Relaxed structures from a DFT study of interstitial F at the coincidence interface of Si-terminated NiSi2(111) with Ti-terminated TiN(111)

They can include metastable forms and reference structures, such as a clean host or a free molecule. Learned potentials proposed many of the starting structures, and made any amorphous part.

A slab (FN36Ni35Si70Ti48, net moment 6.4 μB), relaxed in r2SCAN with the first 45 atoms held:
190
Lattice="9.52 3.2978 0 -7.616 6.5957 0 0 0 36.29" pbc="T T F"
N 3.157 1.159 12.534
N 0.295 1.735 12.628
N 5.086 3.35 12.628
N -3.527 4.989 12.628
N -2.555 2.259 12.672
N 7.907 2.807 12.701
N 2.234 3.922 12.666
N -0.645 4.449 12.701
N -6.39 5.574 12.666
N 4.113 6.116 12.701
N 1.253 6.656 12.745
N -1.605 7.173 12.666
Ti 4.711 1.685 13.67
Ti 1.925 2.243 13.67
Ti -4.781 6.147 13.67
Ti -0.062 0.108 13.814
Ti 3.856 4.473 13.814
Ti -1.939 5.492 13.814
Ti -0.971 2.774 13.925
Ti -3.793 3.373 13.925
Ti 6.619 3.927 13.925
Ti 0.979 4.978 13.91
Ti 2.844 7.257 13.91
Ti -0.063 7.733 13.91
Si 1.121 2.339 15.942
Si 5.196 2.333 15.942
Si -4.462 5.402 15.942
Si 2.997 5.608 15.928
Si -0.526 5.669 15.928
Si 1.288 8.69 15.928
Si -2.555 2.259 15.977
Ni 3.157 1.159 16.403
Ni -0.691 1.114 16.601
Ni -2.496 4.445 16.601
Ni 5.042 4.515 16.601
Ni 1.219 4.474 16.86
Ni 3.159 7.717 16.86
Ni -0.619 7.776 16.86
Si -0.662 3.339 17.449
Si 3.169 3.348 17.356
Si 6.954 3.377 17.449
Si -6.36 6.671 17.356
Si -2.569 6.651 17.356
Si 5.083 6.656 17.449
Si 1.253 6.656 17.575
F -3.187 6.657 5.149
Ti -0.002 0.062 6.506
Ti 4.742 1.684 6.472
Ti 1.873 2.272 6.511
Ti -0.981 2.824 6.506
Ti -3.825 3.343 6.515
Ti 6.642 3.896 6.506
Ti 3.793 4.444 6.506
Ti 0.919 5.017 6.509
Ti -1.94 5.574 6.473
Ti -4.748 6.112 6.472
Ti 2.854 7.214 6.509
Ti -0.002 7.761 6.517
N 2.523 5.562 7.65
N 1.572 0.61 7.651
N -1.289 1.158 7.651
N 6.328 2.252 7.658
N 3.476 2.807 7.65
N 0.615 3.363 7.66
N -2.238 3.911 7.662
N -5.091 4.462 7.657
N 5.377 5.005 7.664
N -0.335 6.106 7.66
N -3.187 6.653 7.704
N 1.572 8.305 7.663
Ti 3.147 1.168 8.864
Ti 0.293 1.716 8.881
Ti -2.555 2.253 8.895
Ti 7.92 2.809 8.892
Ti 5.065 3.355 8.878
Ti 2.205 3.919 8.881
Ti -0.651 4.46 8.891
Ti -3.511 4.991 8.887
Ti -6.367 5.558 8.879
Ti 4.106 6.104 8.892
Ti 1.259 6.657 8.901
Ti -1.587 7.203 8.887
N 4.754 1.71 10.137
N 1.88 2.268 10.136
N -4.78 6.097 10.137
N -0.036 0.054 10.158
N -0.971 2.807 10.168
N -3.822 3.357 10.168
N 6.646 3.909 10.168
N 3.795 4.477 10.158
N 0.942 5.014 10.171
N -1.905 5.543 10.159
N 2.832 7.209 10.171
N -0.013 7.747 10.171
Ti 1.558 0.602 11.382
Ti 6.358 2.26 11.441
Ti 3.475 2.822 11.382
Ti 0.605 3.381 11.439
Ti -5.109 4.433 11.441
Ti -3.178 6.649 11.38
Ti -1.287 1.156 11.453
Ti -2.233 3.908 11.453
Ti 5.375 5.011 11.452
Ti 2.515 5.564 11.476
Ti -0.323 6.107 11.475
Ti 1.566 8.294 11.474
Si 3.158 1.159 18.835
Si -0.653 1.152 18.946
Si -2.546 4.458 18.946
Si 5.057 4.464 18.946
Si 1.252 4.466 19.095
Si -0.642 7.752 19.095
Si 3.151 7.75 19.095
Ni 3.188 3.333 19.738
Ni -2.591 6.642 19.739
Ni -6.356 6.694 19.739
Ni -0.673 3.334 19.787
Ni 6.957 3.389 19.788
Ni 5.093 6.648 19.787
Ni 1.253 6.655 19.906
Si 5.064 2.243 20.546
Si 1.264 2.268 20.545
Si -4.473 5.561 20.546
Si -2.555 2.258 20.596
Si -0.678 5.545 20.561
Si 3.18 5.538 20.561
Si 1.257 8.883 20.562
Si -0.66 3.346 22.116
Si 3.173 3.344 22.085
Si 6.96 3.373 22.117
Si -6.357 6.677 22.086
Si -2.574 6.65 22.086
Si 5.078 6.654 22.117
Si 1.254 6.656 22.182
Ni 5.068 2.247 22.885
Ni -2.555 2.259 22.933
Ni 1.26 2.272 22.885
Ni -0.675 5.548 22.891
Ni 3.177 5.54 22.891
Ni -4.473 5.557 22.886
Ni 1.257 8.88 22.892
Si -0.644 1.172 23.688
Si 3.155 1.16 23.671
Si 5.066 4.444 23.689
Si -2.572 4.459 23.689
Si 1.25 4.462 23.671
Si -0.649 7.754 23.671
Si 3.152 7.752 23.671
Si -2.557 2.259 25.247
Si 1.254 2.262 25.22
Si 5.061 2.255 25.22
Si 3.162 5.55 25.226
Si -4.464 5.557 25.221
Si -0.662 5.554 25.227
Si 1.254 8.863 25.227
Ni -0.646 1.165 26.017
Ni 3.155 1.159 26.001
Ni 5.061 4.448 26.017
Ni -2.564 4.46 26.017
Ni 1.249 4.46 26.001
Ni -0.65 7.755 26.001
Ni 3.154 7.752 26.001
Si -0.655 3.362 26.793
Si 3.152 3.356 26.79
Si 6.968 3.356 26.792
Si -6.362 6.653 26.79
Si -2.557 6.658 26.791
Si 1.251 6.655 26.788
Si 5.056 6.651 26.793
Si -0.647 1.157 28.379
Si 3.159 1.155 28.372
Si 5.063 4.45 28.38
Si -2.556 4.455 28.38
Si 1.254 4.453 28.372
Si -0.649 7.751 28.372
Si 3.159 7.75 28.372
Ni -0.65 3.356 29.076
Ni 3.156 3.353 29.074
Ni 6.969 3.353 29.075
Ni -6.36 6.65 29.073
Ni -2.554 6.655 29.074
Ni 1.254 6.652 29.072
Ni 5.06 6.65 29.075
Si -2.553 2.255 29.788
Si 1.254 2.255 29.789
Si 5.062 2.256 29.789
Si -4.457 5.553 29.789
Si -0.649 5.555 29.786
Si 3.157 5.552 29.785
Si 1.257 8.85 29.785

A slab (FN36Ni35Si70Ti48, net moment 7.3 μB), relaxed in r2SCAN with the first 45 atoms held:
190
Lattice="9.52 3.2978 0 -7.616 6.5957 0 0 0 36.29" pbc="T T F"
N 3.157 1.159 12.534
N 0.295 1.735 12.628
N 5.086 3.35 12.628
N -3.527 4.989 12.628
N -2.555 2.259 12.672
N 7.907 2.807 12.701
N 2.234 3.922 12.666
N -0.645 4.449 12.701
N -6.39 5.574 12.666
N 4.113 6.116 12.701
N 1.253 6.656 12.745
N -1.605 7.173 12.666
Ti 4.711 1.685 13.67
Ti 1.925 2.243 13.67
Ti -4.781 6.147 13.67
Ti -0.062 0.108 13.814
Ti 3.856 4.473 13.814
Ti -1.939 5.492 13.814
Ti -0.971 2.774 13.925
Ti -3.793 3.373 13.925
Ti 6.619 3.927 13.925
Ti 0.979 4.978 13.91
Ti 2.844 7.257 13.91
Ti -0.063 7.733 13.91
Si 1.121 2.339 15.942
Si 5.196 2.333 15.942
Si -4.462 5.402 15.942
Si 2.997 5.608 15.928
Si -0.526 5.669 15.928
Si 1.288 8.69 15.928
Si -2.555 2.259 15.977
Ni 3.157 1.159 16.403
Ni -0.691 1.114 16.601
Ni -2.496 4.445 16.601
Ni 5.042 4.515 16.601
Ni 1.219 4.474 16.86
Ni 3.159 7.717 16.86
Ni -0.619 7.776 16.86
Si -0.662 3.339 17.449
Si 3.169 3.348 17.356
Si 6.954 3.377 17.449
Si -6.36 6.671 17.356
Si -2.569 6.651 17.356
Si 5.083 6.656 17.449
Si 1.253 6.656 17.575
Ti -0.02 0.061 6.503
Ti 4.747 1.712 6.5
Ti 1.883 2.262 6.501
Ti -0.972 2.81 6.504
Ti -3.823 3.357 6.504
Ti 6.648 3.912 6.504
Ti 3.792 4.462 6.503
Ti 0.934 5.009 6.506
Ti -1.917 5.555 6.503
Ti -4.777 6.103 6.501
Ti 2.839 7.204 6.506
Ti -0.014 7.757 6.507
N 1.566 0.609 7.653
N -1.29 1.158 7.664
N 6.33 2.257 7.66
N 3.475 2.812 7.653
N 0.62 3.359 7.66
N -2.235 3.906 7.664
N -5.096 4.459 7.66
N 5.379 5.011 7.664
N 2.523 5.562 7.663
N -0.33 6.104 7.663
N -3.187 6.653 7.653
N 1.566 8.303 7.663
Ti 3.157 1.16 8.859
Ti 0.298 1.713 8.882
Ti -2.555 2.259 8.896
Ti 7.915 2.806 8.894
Ti 5.065 3.359 8.882
Ti 2.209 3.915 8.882
Ti -0.648 4.457 8.894
Ti -3.509 5.003 8.882
Ti -6.371 5.557 8.882
Ti 4.108 6.109 8.894
Ti 1.253 6.656 8.903
Ti -1.599 7.2 8.882
N 4.754 1.711 10.138
N 1.881 2.267 10.138
N -4.78 6.097 10.138
N -0.037 0.053 10.16
N -0.97 2.806 10.169
N -3.822 3.358 10.169
N 6.646 3.91 10.169
N 3.795 4.478 10.16
N 0.943 5.013 10.172
N -1.904 5.543 10.16
N 2.83 7.209 10.173
N -0.015 7.746 10.172
Ti 1.559 0.603 11.382
Ti 6.358 2.259 11.441
Ti 3.474 2.821 11.382
Ti 0.604 3.381 11.44
Ti -5.107 4.433 11.44
Ti -3.178 6.649 11.382
Ti -1.287 1.155 11.452
Ti -2.234 3.908 11.452
Ti 5.375 5.01 11.452
Ti 2.515 5.564 11.475
Ti -0.323 6.109 11.475
Ti 1.567 8.294 11.475
Si 3.158 1.158 18.836
Si -0.652 1.151 18.946
Si -2.546 4.457 18.946
Si 5.058 4.464 18.946
Si 1.253 4.465 19.095
Si 3.151 7.75 19.095
Si -0.642 7.751 19.095
Ni 3.188 3.332 19.738
Ni -2.59 6.64 19.74
Ni -6.355 6.693 19.74
Ni -0.673 3.333 19.787
Ni 6.957 3.388 19.786
Ni 5.093 6.648 19.788
Ni 1.254 6.654 19.906
Si 5.065 2.243 20.543
Si 1.265 2.267 20.544
Si -4.472 5.56 20.546
Si -2.554 2.257 20.594
Si -0.677 5.543 20.56
Si 3.181 5.537 20.561
Si 1.258 8.881 20.559
Si -0.659 3.345 22.116
Si 3.174 3.341 22.085
Si 6.962 3.372 22.115
Si -2.572 6.648 22.087
Si -6.355 6.675 22.087
Si 5.079 6.652 22.118
Si 1.257 6.654 22.181
Ni 5.07 2.245 22.88
Ni -2.553 2.258 22.928
Ni 1.259 2.27 22.884
Ni -0.672 5.548 22.89
Ni 3.179 5.537 22.89
Ni -4.471 5.555 22.89
Ni 1.258 8.878 22.887
Si -0.644 1.169 23.684
Si 3.156 1.161 23.666
Si 5.069 4.441 23.684
Si -2.568 4.456 23.684
Si 1.252 4.46 23.67
Si 3.151 7.749 23.666
Si -0.647 7.754 23.667
Si -2.554 2.258 25.244
Si 1.254 2.261 25.221
Si 5.063 2.252 25.216
Si 3.164 5.545 25.227
Si -4.462 5.555 25.226
Si -0.657 5.553 25.228
Si 1.257 8.861 25.223
Ni -0.646 1.161 26.008
Ni 3.157 1.162 25.992
Ni 5.066 4.443 26.007
Ni -2.558 4.457 26.01
Ni 1.251 4.458 25.997
Ni 3.153 7.746 25.991
Ni -0.646 7.756 25.991
Si -0.652 3.359 26.793
Si 3.154 3.354 26.791
Si 6.971 3.354 26.795
Si -6.358 6.65 26.777
Si 5.059 6.649 26.779
Si -2.556 6.656 26.776
Si 1.252 6.652 26.789
Si -0.649 1.157 28.373
Si 3.159 1.155 28.384
Si 1.255 4.449 28.374
Si 5.065 4.44 28.372
Si -2.551 4.45 28.393
Si 3.158 7.744 28.383
Si -0.642 7.75 28.364
Ni -6.36 6.647 29.041
Ni 5.063 6.643 29.041
Ni -2.549 6.654 29.04
Ni 6.971 3.349 29.082
Ni -0.646 3.351 29.077
Ni 3.157 3.352 29.075
Ni 1.253 6.647 29.073
Si 1.257 2.237 29.792
Si 5.062 2.241 29.789
Si -2.562 2.259 29.789
Si -4.455 5.549 29.84
Si -0.661 5.557 29.788
Si 3.168 5.557 29.787
Si 1.27 8.851 29.786
F -4.445 5.546 31.443
